Relaxed surfaces of HgBa7Sr6O28 (P-1)

Miller indices refer to the conventional cell with roughly a = 7.5 Å, b = 10.3 Å, c = 10.1 Å, alpha = 59.9°, beta = 90.3°, gamma = 79.0°. A slab's termination, or an adsorbate's site, needn't be the most stable one. Unless it was free, the lattice is the bulk crystal's, which may come from another functional.

A (032) slab (28 Ba, 4 Hg, 112 O and 24 Sr atoms), relaxed in r2SCAN with the first 84 atoms held:
168
Lattice="7.541 0 0 3.3296 26.4831 0 0 0 27.389" pbc="T T F"
O 3.73 3.689 11.216
O 3.729 0.02 11.329
O 7.367 3.757 11.291
O 7.476 7.436 11.335
O 3.211 11.621 11.28
O 3.505 15.201 11.309
O 7.04 18.829 11.282
O 7.025 22.688 11.302
O 7.21 0.296 11.408
O 7.376 15.009 11.388
O 3.05 19.169 11.442
O 3.005 22.402 11.442
O 3.368 7.287 11.496
O 6.862 10.897 11.479
Sr 8.705 20.796 11.914
Ba 1.752 1.838 12.003
Sr 5.462 1.989 12.035
Sr 1.63 5.484 11.979
Ba 5.532 5.708 12.014
Ba 1.677 9.447 12.037
Hg 5.448 9.447 12.037
Sr 5.433 16.904 12.039
Ba 5.091 20.767 12.008
Ba 5.363 13.185 12.06
Sr 1.724 13.41 12.095
Ba 9.143 17.056 12.071
Ba 9.134 24.61 12.066
Sr 5.519 24.581 12.16
O 4.033 7.997 12.594
O 7.527 11.607 12.577
O 3.679 22.975 12.632
O 3.634 26.208 12.631
O 3.52 3.884 12.685
O 3.419 11.458 12.738
O 3.686 18.598 12.665
O 7.166 18.874 12.745
O 3.855 0.064 12.792
O 7.391 3.692 12.765
O 7.684 7.272 12.793
O 3.529 15.136 12.782
O 7.2 22.689 12.771
O 7.165 15.205 12.858
O 9.153 20.725 14.531
O 5.304 2.175 14.596
O 5.598 5.755 14.624
O 1.593 9.382 14.597
O 9.118 13.241 14.618
O 9.152 17.056 14.644
O 5.249 20.794 14.607
O 1.928 5.563 14.704
O 5.091 17.332 14.724
O 5.358 24.472 14.651
O 1.415 1.45 14.795
O 5.143 9.722 14.758
O 5.098 12.955 14.757
O 8.791 24.323 14.812
Sr 3.258 11.349 15.229
Ba 7.185 11.32 15.323
Ba 7.175 18.874 15.318
Sr 7.053 22.52 15.294
Ba 3.414 22.745 15.329
Hg 0 0 15.352
Ba 3.77 0 15.352
Ba 7.456 3.739 15.375
Sr 3.818 3.963 15.41
Sr 7.526 7.458 15.354
Ba 3.696 7.609 15.386
Ba 3.686 15.163 15.381
Sr 3.344 19.025 15.35
Sr 7.613 15.134 15.475
O 2.08 2.16 15.893
O 5.772 13.528 15.948
O 5.728 16.761 15.947
O 9.456 25.033 15.91
O 5.779 9.151 15.981
O 8.943 20.921 16.001
O 5.512 2.011 16.054
O 5.622 5.689 16.098
O 1.718 9.427 16.06
O 1.752 13.242 16.087
O 9.278 17.101 16.107
O 5.273 20.729 16.08
O 5.566 24.308 16.109
O 1.718 5.758 16.173
O 1.551 1.654 7.925
O 5.586 5.814 7.921
O 5.286 13.208 7.943
O 1.769 5.604 8.004
O 1.431 9.256 7.961
O 9.06 13.213 8.042
O 5.534 16.728 8.011
O 8.581 21.13 7.977
O 9.032 24.709 7.966
O 5.195 2.229 8.177
O 4.724 20.298 8.174
O 5.197 24.511 8.171
O 4.995 9.819 8.304
O 8.834 16.732 8.258
Ba 7.365 3.674 8.623
Ba 7.18 11.218 8.645
Ba 3.736 0.092 8.695
Ba 3.607 7.635 8.677
Ba 3.482 15.192 8.681
Ba 7.13 18.876 8.652
Ba 3.223 22.625 8.709
Sr 3.561 3.986 8.81
Sr 7.102 14.899 8.831
Sr 7.474 7.366 8.903
Sr 3.314 11.557 8.868
Hg 3.364 18.897 8.87
Sr 7.142 22.914 8.899
Sr 3.361 26.326 8.904
O 1.876 1.985 9.346
O 5.393 21.025 9.257
O 5.813 1.628 9.4
O 5.476 5.634 9.397
O 5.702 9.108 9.403
O 1.714 9.534 9.401
O 5.287 13.146 9.434
O 9.489 17.448 9.355
O 8.783 20.954 9.444
O 1.745 5.667 9.493
O 8.963 13.252 9.535
O 5.554 16.773 9.505
O 8.996 24.592 9.453
O 5.091 24.608 9.661
O 3.686 11.322 17.728
O 3.703 3.78 17.896
O 7.322 11.338 17.936
O 7.535 14.976 17.945
O 3.224 19.157 17.885
O 7.356 22.678 17.854
O 7.287 0.339 17.986
O 7.513 3.813 17.992
O 3.571 7.462 18.043
O 7.176 7.819 17.989
O 6.829 18.482 18.035
O 3.491 22.784 17.955
O 7.064 26.396 17.988
O 3.385 14.905 18.132
Sr 5.515 2.081 18.486
Sr 5.416 9.604 18.485
Sr 9.176 13.015 18.49
Hg 5.413 17.033 18.519
Sr 5.464 24.372 18.521
Sr 1.886 5.461 18.579
Sr 9.217 21.031 18.558
Ba 1.841 1.812 18.712
Ba 1.712 9.355 18.694
Ba 5.554 13.305 18.68
Ba 9.189 17.054 18.737
Ba 5.296 20.738 18.708
Ba 9.138 24.712 18.744
Ba 5.623 5.773 18.766
O 7.485 19.198 19.131
O 3.782 26.111 19.085
O 7.793 7.218 19.212
O 3.58 11.419 19.218
O 4.053 15.632 19.216
O 7.258 22.717 19.347
O 4.017 0.191 19.428
O 3.679 3.842 19.385
O 7.287 11.221 19.423
O 7.737 14.8 19.412
O 3.243 19.202 19.378
O 3.491 22.722 19.446
O 7.402 3.633 19.468
O 3.897 7.793 19.464

A (011) slab (14 Ba, 2 Hg, 56 O and 12 Sr atoms), relaxed in r2SCAN with the first 42 atoms held:
84
Lattice="7.541 0 0 -2.0933 10.0118 0 0 0 33.3803" pbc="T T F"
O 3.729 1.351 12.926
O 1.777 7.286 13.024
O 5.797 7.602 12.987
Ba 3.711 9.333 12.995
O -0.331 1.585 13.093
Sr 0.096 9.274 13.074
O 3.73 4.851 14.035
O 0.305 0.641 14.058
O -0.174 4.89 14.129
Ba 1.752 2.843 14.164
Sr 5.462 2.976 14.244
O 3.855 0.909 14.322
Sr 1.63 6.292 15.349
O -0.065 8.347 15.388
O -0.15 4.341 15.497
O 3.52 4.548 15.486
Ba 5.532 6.492 15.456
O 3.368 8.153 15.491
Hg 0 0 16.716
Ba 3.77 0 16.716
O 1.415 1.553 16.67
O 5.304 2.302 16.723
O 0.143 7.709 16.71
O 4.033 8.459 16.762
O 2.08 1.859 17.941
O 1.928 5.464 17.946
O 5.598 5.671 17.935
O 5.512 1.665 18.044
Ba -0.085 3.52 17.976
Sr 3.818 3.72 18.083
O 1.593 9.103 19.111
Sr -0.015 7.036 19.188
O 5.622 5.122 19.304
Ba 3.696 7.169 19.268
O 1.718 5.161 19.398
O 5.143 9.371 19.375
O -1.762 8.427 20.34
Ba 1.737 0.679 20.438
Sr 5.351 0.738 20.359
O -0.349 2.409 20.445
O 3.671 2.726 20.408
O 1.718 8.661 20.506
O -0.672 6.483 7.886
O 3.913 3.78 8.001
Ba 1.845 5.262 7.956
O 3.173 7.461 8.001
Hg 5.403 5.033 8.07
O 5.754 0.709 9.141
O 0.001 6.877 9.14
Ba 5.381 8.555 9.173
O 1.832 0.526 9.264
O 3.285 6.867 9.364
Sr 1.709 8.835 9.484
O 1.481 4.076 10.192
Ba 3.8 2.279 10.251
O 5.712 0.145 10.521
Sr 0.05 1.929 10.616
O 1.779 0.053 10.683
O 5.147 4.429 10.786
O 5.833 3.419 11.632
O 1.746 3.686 11.597
Sr 3.279 5.796 11.629
Ba -0.326 5.709 11.66
O 5.126 7.466 11.667
O 1.587 7.769 11.654
O 3.713 2.125 21.732
O 0.36 2.525 21.726
O 3.711 6.34 21.729
O -0.366 6.601 21.784
Sr 2.235 4.242 21.879
Ba 5.762 4.237 21.987
O 0.362 5.631 22.592
O 3.671 9.812 22.678
Sr 5.397 7.998 22.866
Ba 1.72 7.803 22.979
O -0.256 9.834 22.958
O 3.791 5.95 23.144
Sr 3.899 1.251 23.982
O 5.621 2.793 24.05
O 3.63 9.419 24.114
Ba -0.001 1.486 24.243
O 2.197 3.148 24.168
O -0.235 9.18 24.257
O 2.191 2.467 25.333

A (011) slab (14 Ba, 2 Hg, 56 O and 12 Sr atoms), relaxed in r2SCAN with the first 42 atoms held:
84
Lattice="7.541 0 0 -2.0933 10.0118 0 0 0 33.3803" pbc="T T F"
O 3.729 1.351 12.926
O 1.777 7.286 13.024
O 5.797 7.602 12.987
Ba 3.711 9.333 12.995
O -0.331 1.585 13.093
Sr 0.096 9.274 13.074
O 3.73 4.851 14.035
O 0.305 0.641 14.058
O -0.174 4.89 14.129
Ba 1.752 2.843 14.164
Sr 5.462 2.976 14.244
O 3.855 0.909 14.322
Sr 1.63 6.292 15.349
O -0.065 8.347 15.388
O -0.15 4.341 15.497
O 3.52 4.548 15.486
Ba 5.532 6.492 15.456
O 3.368 8.153 15.491
Hg 0 0 16.716
Ba 3.77 0 16.716
O 1.415 1.553 16.67
O 5.304 2.302 16.723
O 0.143 7.709 16.71
O 4.033 8.459 16.762
O 2.08 1.859 17.941
O 1.928 5.464 17.946
O 5.598 5.671 17.935
O 5.512 1.665 18.044
Ba -0.085 3.52 17.976
Sr 3.818 3.72 18.083
O 1.593 9.103 19.111
Sr -0.015 7.036 19.188
O 5.622 5.122 19.304
Ba 3.696 7.169 19.268
O 1.718 5.161 19.398
O 5.143 9.371 19.375
O -1.762 8.427 20.34
Ba 1.737 0.679 20.438
Sr 5.351 0.738 20.359
O -0.349 2.409 20.445
O 3.671 2.726 20.408
O 1.718 8.661 20.506
O -0.673 6.481 7.886
O 3.912 3.778 8.003
Ba 1.844 5.261 7.956
O 3.171 7.461 8.001
Hg 5.402 5.031 8.073
O 5.753 0.709 9.141
O -0.001 6.876 9.14
Ba 5.38 8.556 9.173
O 1.831 0.525 9.263
O 3.285 6.867 9.364
Sr 1.708 8.834 9.485
O 1.479 4.073 10.191
Ba 3.798 2.279 10.253
O 5.712 0.145 10.52
Sr 0.049 1.928 10.617
O 1.779 0.053 10.683
O 5.148 4.429 10.783
O 5.832 3.419 11.629
O 1.745 3.687 11.597
Sr 3.279 5.797 11.63
Ba -0.326 5.708 11.662
O 5.128 7.466 11.666
O 1.587 7.768 11.653
O 3.725 2.145 21.736
O 0.382 2.558 21.71
O 3.709 6.355 21.729
O -0.351 6.594 21.779
Sr 2.236 4.262 21.874
Ba 5.773 4.232 22.003
O 0.357 5.648 22.629
O 3.68 9.818 22.678
Sr 5.408 8 22.86
O -0.225 9.826 22.945
Ba 1.716 7.822 22.994
O 3.806 5.964 23.14
Sr 3.91 1.274 23.985
O 5.645 2.784 24.033
O 2.176 3.174 24.145
O 3.633 9.428 24.112
Ba 0.043 1.463 24.259
O -0.26 9.181 24.257
O 2.23 2.548 25.34
